Relaxed surfaces of Ba2MnGe2O7 (P-421m)

Miller indices refer to the conventional cell with roughly a = 8.6 Å, c = 5.6 Å. A slab's termination, or an adsorbate's site, needn't be the most stable one. Unless it was free, the lattice is the bulk crystal's, which may come from another functional.

A (001) slab with CO added as an adsorbate (8 Ba, 1 C, 8 Ge, 4 Mn and 29 O atoms), relaxed in r2SCAN with the first 33 atoms held:
50
Lattice="8.5095 0 0 0 8.5095 0 0 0 26.7694" pbc="T T F"
Ba 2.899 1.359 7.051
Ba 5.611 7.151 7.051
O 5.333 1.077 7.894
O 3.177 7.432 7.894
O 0.819 1.54 8.38
O 2.715 3.437 8.382
O 0 4.255 8.401
O 5.794 5.073 8.382
O 7.69 6.97 8.38
Ge 1.137 3.118 9.123
Ge 7.372 5.392 9.123
Mn 0 0 9.384
Mn 4.255 4.255 9.387
Ge 5.449 1.193 9.623
Ge 3.061 7.316 9.623
O 4.255 0 10.275
O 6.914 0.686 10.431
O 4.943 2.658 10.432
O 3.567 5.851 10.432
O 1.596 7.823 10.431
O 1.132 3.121 10.856
O 7.377 5.389 10.856
Ba 7.099 2.844 12.103
Ba 1.411 5.665 12.103
Ba 2.844 1.411 12.166
Ba 5.665 7.099 12.166
O 5.389 1.132 13.414
O 3.121 7.377 13.414
O 0.686 1.596 13.838
O 2.658 3.567 13.837
O 5.851 4.943 13.837
O 7.823 6.914 13.838
O 0 4.255 13.995
Ge 1.194 3.061 14.643
Ge 7.318 5.448 14.65
Mn 8.505 0 14.887
Mn 4.256 4.263 14.871
Ge 5.378 1.137 15.148
Ge 3.105 7.373 15.148
O 4.228 0.017 15.871
O 6.955 0.814 15.884
O 5.046 2.718 15.898
O 3.441 5.797 15.886
O 1.528 7.68 15.891
O 1.095 3.17 16.368
O 7.436 5.32 16.377
Ba 7.179 2.875 17.228
Ba 1.365 5.595 17.235
C 4.292 2.956 18.538
O 3.215 3.293 18.61

A (001) slab with CO added as an adsorbate (8 Ba, 1 C, 8 Ge, 4 Mn and 29 O atoms, net moment 2 μB), relaxed in r2SCAN with the first 33 atoms held:
50
Lattice="8.5095 0 0 0 8.5095 0 0 0 26.7694" pbc="T T F"
Ba 2.899 1.359 7.051
Ba 5.611 7.151 7.051
O 5.333 1.077 7.894
O 3.177 7.432 7.894
O 0.819 1.54 8.38
O 2.715 3.437 8.382
O 0 4.255 8.401
O 5.794 5.073 8.382
O 7.69 6.97 8.38
Ge 1.137 3.118 9.123
Ge 7.372 5.392 9.123
Mn 0 0 9.384
Mn 4.255 4.255 9.387
Ge 5.449 1.193 9.623
Ge 3.061 7.316 9.623
O 4.255 0 10.275
O 6.914 0.686 10.431
O 4.943 2.658 10.432
O 3.567 5.851 10.432
O 1.596 7.823 10.431
O 1.132 3.121 10.856
O 7.377 5.389 10.856
Ba 7.099 2.844 12.103
Ba 1.411 5.665 12.103
Ba 2.844 1.411 12.166
Ba 5.665 7.099 12.166
O 5.389 1.132 13.414
O 3.121 7.377 13.414
O 0.686 1.596 13.838
O 2.658 3.567 13.837
O 5.851 4.943 13.837
O 7.823 6.914 13.838
O 0 4.255 13.995
Ge 7.297 5.449 14.637
Ge 1.174 3.069 14.659
Mn 0.019 8.504 14.884
Ge 5.412 0.981 15.116
Ge 3.064 7.39 15.113
Mn 4.049 4.133 15.246
O 3.036 5.674 15.556
O 4.889 2.531 15.782
O 4.458 8.186 15.84
O 6.988 0.848 15.885
O 1.599 7.833 15.978
O 1.034 3.199 16.386
O 7.467 5.386 16.367
C 4.381 4.558 17.037
Ba 7.053 2.968 17.157
Ba 1.273 5.663 17.292
O 4.214 4.721 18.195

A (001) slab with H2O added as an adsorbate (8 Ba, 8 Ge, 2 H, 4 Mn and 29 O atoms), relaxed in r2SCAN with the first 33 atoms held:
51
Lattice="8.5095 0 0 0 8.5095 0 0 0 26.7694" pbc="T T F"
Ba 2.899 1.359 7.051
Ba 5.611 7.151 7.051
O 5.333 1.077 7.894
O 3.177 7.432 7.894
O 0.819 1.54 8.38
O 2.715 3.437 8.382
O 0 4.255 8.401
O 5.794 5.073 8.382
O 7.69 6.97 8.38
Ge 1.137 3.118 9.123
Ge 7.372 5.392 9.123
Mn 0 0 9.384
Mn 4.255 4.255 9.387
Ge 5.449 1.193 9.623
Ge 3.061 7.316 9.623
O 4.255 0 10.275
O 6.914 0.686 10.431
O 4.943 2.658 10.432
O 3.567 5.851 10.432
O 1.596 7.823 10.431
O 1.132 3.121 10.856
O 7.377 5.389 10.856
Ba 7.099 2.844 12.103
Ba 1.411 5.665 12.103
Ba 2.844 1.411 12.166
Ba 5.665 7.099 12.166
O 5.389 1.132 13.414
O 3.121 7.377 13.414
O 0.686 1.596 13.838
O 2.658 3.567 13.837
O 5.851 4.943 13.837
O 7.823 6.914 13.838
O 0 4.255 13.995
Ge 7.315 5.438 14.632
Ge 1.196 3.068 14.659
Mn 4.258 4.241 14.908
Mn 0.038 8.505 14.853
Ge 5.412 1.118 15.148
Ge 3.136 7.353 15.145
O 6.987 0.759 15.915
O 5.121 2.697 15.884
O 3.417 5.777 15.895
O 1.569 7.723 15.874
O 4.308 8.46 15.863
O 1.056 3.209 16.381
O 7.36 5.293 16.365
Ba 7.179 2.868 17.268
Ba 1.322 5.721 17.29
H 7.262 8.134 17.31
H 7.15 6.644 17.416
O 7.476 7.413 17.944

A (001) slab with H2O added as an adsorbate (8 Ba, 8 Ge, 2 H, 4 Mn and 29 O atoms), relaxed in r2SCAN with the first 33 atoms held:
51
Lattice="8.5095 0 0 0 8.5095 0 0 0 26.7694" pbc="T T F"
Ba 2.899 1.359 7.051
Ba 5.611 7.151 7.051
O 5.333 1.077 7.894
O 3.177 7.432 7.894
O 0.819 1.54 8.38
O 2.715 3.437 8.382
O 0 4.255 8.401
O 5.794 5.073 8.382
O 7.69 6.97 8.38
Ge 1.137 3.118 9.123
Ge 7.372 5.392 9.123
Mn 0 0 9.384
Mn 4.255 4.255 9.387
Ge 5.449 1.193 9.623
Ge 3.061 7.316 9.623
O 4.255 0 10.275
O 6.914 0.686 10.431
O 4.943 2.658 10.432
O 3.567 5.851 10.432
O 1.596 7.823 10.431
O 1.132 3.121 10.856
O 7.377 5.389 10.856
Ba 7.099 2.844 12.103
Ba 1.411 5.665 12.103
Ba 2.844 1.411 12.166
Ba 5.665 7.099 12.166
O 5.389 1.132 13.414
O 3.121 7.377 13.414
O 0.686 1.596 13.838
O 2.658 3.567 13.837
O 5.851 4.943 13.837
O 7.823 6.914 13.838
O 0 4.255 13.995
Ge 1.185 3.058 14.653
Ge 7.325 5.451 14.653
Mn 4.255 4.254 14.793
Mn 0 0 14.916
Ge 5.384 1.145 15.148
Ge 3.126 7.364 15.148
O 6.97 0.882 15.883
O 4.989 2.711 15.896
O 3.518 5.797 15.895
O 1.541 7.63 15.883
O 4.257 8.508 15.867
O 1.07 3.173 16.379
O 7.438 5.339 16.378
Ba 7.093 2.955 17.275
Ba 1.413 5.557 17.274
H 4.179 3.503 17.431
H 4.329 5.005 17.432
O 4.255 4.254 18.058

A (001) slab (8 Ba, 8 Ge, 4 Mn and 28 O atoms), relaxed in HSE06+D4 with the first 33 atoms held:
48
Lattice="8.5095 0 0 0 8.5095 0 0 0 26.7694" pbc="T T F"
Ba 2.899 1.359 7.051
Ba 5.611 7.151 7.051
O 5.333 1.077 7.894
O 3.177 7.432 7.894
O 0.819 1.54 8.38
O 2.715 3.437 8.382
O 0 4.255 8.401
O 5.794 5.073 8.382
O 7.69 6.97 8.38
Ge 1.137 3.118 9.123
Ge 7.372 5.392 9.123
Mn 0 0 9.384
Mn 4.255 4.255 9.387
Ge 5.449 1.193 9.623
Ge 3.061 7.316 9.623
O 4.255 0 10.275
O 6.914 0.686 10.431
O 4.943 2.658 10.432
O 3.567 5.851 10.432
O 1.596 7.823 10.431
O 1.132 3.121 10.856
O 7.377 5.389 10.856
Ba 7.099 2.844 12.103
Ba 1.411 5.665 12.103
Ba 2.844 1.411 12.166
Ba 5.665 7.099 12.166
O 5.389 1.132 13.414
O 3.121 7.377 13.414
O 0.686 1.596 13.838
O 2.658 3.567 13.837
O 5.851 4.943 13.837
O 7.823 6.914 13.838
O 0 4.255 13.995
Ge 1.194 3.061 14.635
Ge 7.316 5.449 14.635
Mn 0 0 14.884
Mn 4.255 4.255 14.881
Ge 5.392 1.137 15.143
Ge 3.118 7.373 15.143
O 4.255 0 15.85
O 6.964 0.822 15.883
O 5.077 2.71 15.881
O 3.432 5.8 15.881
O 1.545 7.687 15.883
O 1.073 3.181 16.358
O 7.436 5.329 16.358
Ba 7.154 2.9 17.185
Ba 1.355 5.609 17.185

A (001) slab with CO added as an adsorbate (8 Ba, 1 C, 8 Ge, 4 Mn and 29 O atoms), relaxed in HSE06+D4 with the first 33 atoms held:
50
Lattice="8.5095 0 0 0 8.5095 0 0 0 26.7694" pbc="T T F"
Ba 2.899 1.359 7.051
Ba 5.611 7.151 7.051
O 5.333 1.077 7.894
O 3.177 7.432 7.894
O 0.819 1.54 8.38
O 2.715 3.437 8.382
O 0 4.255 8.401
O 5.794 5.073 8.382
O 7.69 6.97 8.38
Ge 1.137 3.118 9.123
Ge 7.372 5.392 9.123
Mn 0 0 9.384
Mn 4.255 4.255 9.387
Ge 5.449 1.193 9.623
Ge 3.061 7.316 9.623
O 4.255 0 10.275
O 6.914 0.686 10.431
O 4.943 2.658 10.432
O 3.567 5.851 10.432
O 1.596 7.823 10.431
O 1.132 3.121 10.856
O 7.377 5.389 10.856
Ba 7.099 2.844 12.103
Ba 1.411 5.665 12.103
Ba 2.844 1.411 12.166
Ba 5.665 7.099 12.166
O 5.389 1.132 13.414
O 3.121 7.377 13.414
O 0.686 1.596 13.838
O 2.658 3.567 13.837
O 5.851 4.943 13.837
O 7.823 6.914 13.838
O 0 4.255 13.995
Ge 1.194 3.062 14.631
Ge 7.318 5.448 14.637
Mn 8.506 0 14.883
Mn 4.253 4.263 14.875
Ge 5.382 1.139 15.143
Ge 3.109 7.373 15.144
O 4.231 0.018 15.852
O 6.953 0.818 15.878
O 5.06 2.713 15.89
O 3.433 5.802 15.883
O 1.536 7.681 15.884
O 1.087 3.18 16.352
O 7.437 5.321 16.36
Ba 7.182 2.88 17.195
Ba 1.355 5.601 17.2
C 4.253 2.807 18.517
O 3.177 3.125 18.572
